Relaxed structures: Immm V3B4(001) on P63/m Si3N4(10-10)

5 cells of V3B4(001) on 2 of Si3N4(10-10), with [100] along [0001]; the film is strained by +0.6% and −2.2% in the plane and +0.3% along its normal. The learned potential PET-MAD placed the film on the substrate, for up to three pairs of terminations. DFT then relaxed up to 6 Å on each side of the interface, with the rest of the substrate held and the rest of the film rigid, and the same atoms of each slab alone.

The interface (40 B, 48 N, 36 Si and 30 V atoms), relaxed in r2SCAN+rVV10:
154
Lattice="2.9027 0 0 0 15.1942 0 0 0 44.8" pbc="T T F"
N 2.179 3.792 6.886
N 2.179 11.389 6.886
N 2.175 6.566 7.004
N 2.175 14.164 7.004
Si 0.724 7.366 7.065
Si 0.724 14.963 7.065
N 0.725 1.39 7.187
N 0.725 8.987 7.187
Si 2.177 2.332 7.592
Si 2.177 9.929 7.592
Si 2.178 5.009 7.96
Si 2.178 12.606 7.96
N 0.726 5.274 8.915
N 0.726 12.871 8.915
N 2.177 2.349 9.349
N 2.177 9.946 9.349
Si 0.726 2.409 10.291
Si 0.726 10.006 10.291
Si 0.724 5.399 10.651
Si 0.724 12.996 10.651
N 2.175 6.233 11.094
N 2.175 13.831 11.094
N 0.725 1.015 11.31
N 0.725 3.803 11.315
N 0.725 8.612 11.31
N 0.725 11.4 11.315
Si 2.177 0.215 11.802
Si 2.177 7.812 11.802
Si 0.726 3.583 13.038
Si 0.726 11.18 13.038
N 2.177 0 13.517
N 2.177 2.776 13.537
N 2.177 7.597 13.517
N 2.177 10.373 13.537
N 0.726 5.169 13.738
N 0.726 12.766 13.738
Si 2.177 6.005 14.188
Si 2.177 13.602 14.188
Si 2.177 1.377 14.56
Si 2.177 8.974 14.56
N 0.726 1.406 15.509
N 0.726 9.003 15.509
N 2.177 6.191 15.911
N 2.177 13.788 15.911
Si 0.726 6.22 16.859
Si 0.726 13.817 16.859
Si 0.726 1.592 17.232
Si 0.726 9.189 17.232
N 2.177 2.428 17.681
N 2.177 10.025 17.681
N 0.726 0 17.903
N 0.726 4.821 17.882
N 0.726 7.597 17.903
N 0.726 12.418 17.882
Si 2.177 4.014 18.382
Si 2.177 11.611 18.382
Si 0.726 7.382 19.617
Si 0.726 14.979 19.617
N 2.177 11.334 20.049
N 2.177 3.814 20.128
N 2.177 6.564 20.116
N 2.177 14.166 20.085
N 0.726 1.371 20.334
N 0.726 8.936 20.388
Si 2.177 2.209 20.793
Si 2.177 9.791 20.823
Si 2.177 12.723 21.035
Si 2.177 5.2 21.183
N 0.726 12.678 21.922
N 0.726 5.271 22.17
N 2.177 2.385 22.523
N 2.177 10.083 22.54
Si 0.726 2.445 23.488
Si 0.726 10.21 23.507
Si 0.726 13.038 23.581
N 2.177 13.941 23.756
Si 0.726 5.322 23.92
N 0.726 1.014 24.493
N 2.177 6.203 24.504
N 0.726 8.746 24.486
N 0.726 11.61 24.523
N 0.726 3.754 24.564
Si 2.177 0.083 24.771
Si 2.177 7.901 25.083
V 0.726 12.095 26.444
V 0.726 3.221 26.488
V 0.726 6.112 26.631
V 0.726 0.17 26.693
V 0.726 9.123 26.682
B 2.177 7.601 27.249
B 2.177 13.666 27.206
B 2.177 1.723 27.278
B 2.177 4.616 27.308
B 2.177 10.68 27.262
B 0.726 13.693 28.114
B 0.726 1.654 28.179
B 0.726 4.63 28.201
B 0.726 7.613 28.184
B 0.726 10.692 28.172
V 2.177 0.055 29.036
V 2.177 12.207 29.036
V 2.177 3.125 29.082
V 2.177 6.118 29.103
V 2.177 9.174 29.057
B 0.726 1.588 29.912
B 0.726 4.614 29.934
B 0.726 7.648 29.92
B 0.726 10.698 29.914
B 0.726 13.724 29.887
B 2.177 13.728 30.838
B 2.177 1.577 30.854
B 2.177 4.616 30.873
B 2.177 7.652 30.861
B 2.177 10.695 30.855
V 0.726 0.057 31.522
V 0.726 3.096 31.522
V 0.726 6.135 31.522
V 0.726 9.174 31.522
V 0.726 12.212 31.522
V 2.177 1.576 33.168
V 2.177 4.615 33.168
V 2.177 7.654 33.168
V 2.177 10.693 33.168
V 2.177 13.732 33.168
B 0.726 0.057 33.836
B 0.726 3.096 33.836
B 0.726 6.135 33.836
B 0.726 9.174 33.836
B 0.726 12.212 33.836
B 2.176 0.056 34.775
B 2.176 3.094 34.775
B 2.176 6.133 34.775
B 2.176 9.172 34.775
B 2.176 12.211 34.775
V 0.726 1.576 35.604
V 0.726 4.615 35.604
V 0.726 7.654 35.604
V 0.726 10.693 35.604
V 0.726 13.731 35.604
B 2.177 0.056 36.505
B 2.177 3.095 36.505
B 2.177 6.133 36.505
B 2.177 9.172 36.505
B 2.177 12.211 36.505
B 0.728 0.051 37.484
B 0.728 3.09 37.484
B 0.728 6.129 37.484
B 0.728 9.168 37.484
B 0.728 12.207 37.484
V 2.178 1.574 37.995
V 2.178 4.613 37.995
V 2.178 7.652 37.995
V 2.178 10.691 37.995
V 2.178 13.73 37.995

The strained slab of Immm V3B4(001) alone (40 B and 30 V atoms), relaxed in r2SCAN+rVV10:
70
Lattice="2.9027 0 0 0 15.1942 0 0 0 25.6" pbc="T T F"
V 0.726 3.034 7.114
V 0.726 6.073 7.114
V 0.726 9.112 7.114
V 0.726 12.151 7.114
V 0.726 15.19 7.114
B 2.177 1.515 7.676
B 2.177 4.554 7.676
B 2.177 7.593 7.676
B 2.177 10.631 7.676
B 2.177 13.67 7.676
B 0.726 1.515 8.619
B 0.726 4.554 8.619
B 0.726 7.593 8.619
B 0.726 10.632 8.619
B 0.726 13.671 8.619
V 2.177 3.035 9.516
V 2.177 6.073 9.516
V 2.177 9.112 9.516
V 2.177 12.151 9.516
V 2.177 15.19 9.516
B 0.726 1.515 10.366
B 0.726 4.554 10.366
B 0.726 7.593 10.366
B 0.726 10.632 10.366
B 0.726 13.67 10.366
B 2.177 1.515 11.307
B 2.177 4.554 11.307
B 2.177 7.593 11.307
B 2.177 10.632 11.307
B 2.177 13.67 11.307
V 0.726 3.034 11.974
V 0.726 6.073 11.974
V 0.726 9.112 11.974
V 0.726 12.151 11.974
V 0.726 15.19 11.974
V 2.177 1.515 13.62
V 2.177 4.554 13.62
V 2.177 7.593 13.62
V 2.177 10.632 13.62
V 2.177 13.67 13.62
B 0.726 3.034 14.288
B 0.726 6.073 14.288
B 0.726 9.112 14.288
B 0.726 12.151 14.288
B 0.726 15.19 14.288
B 2.177 3.033 15.227
B 2.177 6.072 15.227
B 2.177 9.111 15.227
B 2.177 12.15 15.227
B 2.177 15.188 15.227
V 0.726 1.515 16.056
V 0.726 4.553 16.056
V 0.726 7.592 16.056
V 0.726 10.631 16.056
V 0.726 13.67 16.056
B 2.178 3.033 16.957
B 2.178 6.072 16.957
B 2.178 9.111 16.957
B 2.178 12.15 16.957
B 2.178 15.188 16.957
B 0.728 3.029 17.936
B 0.728 6.068 17.936
B 0.728 9.106 17.936
B 0.728 12.145 17.936
B 0.728 15.184 17.936
V 2.178 1.513 18.447
V 2.178 4.552 18.447
V 2.178 7.591 18.447
V 2.178 10.63 18.447
V 2.178 13.668 18.447
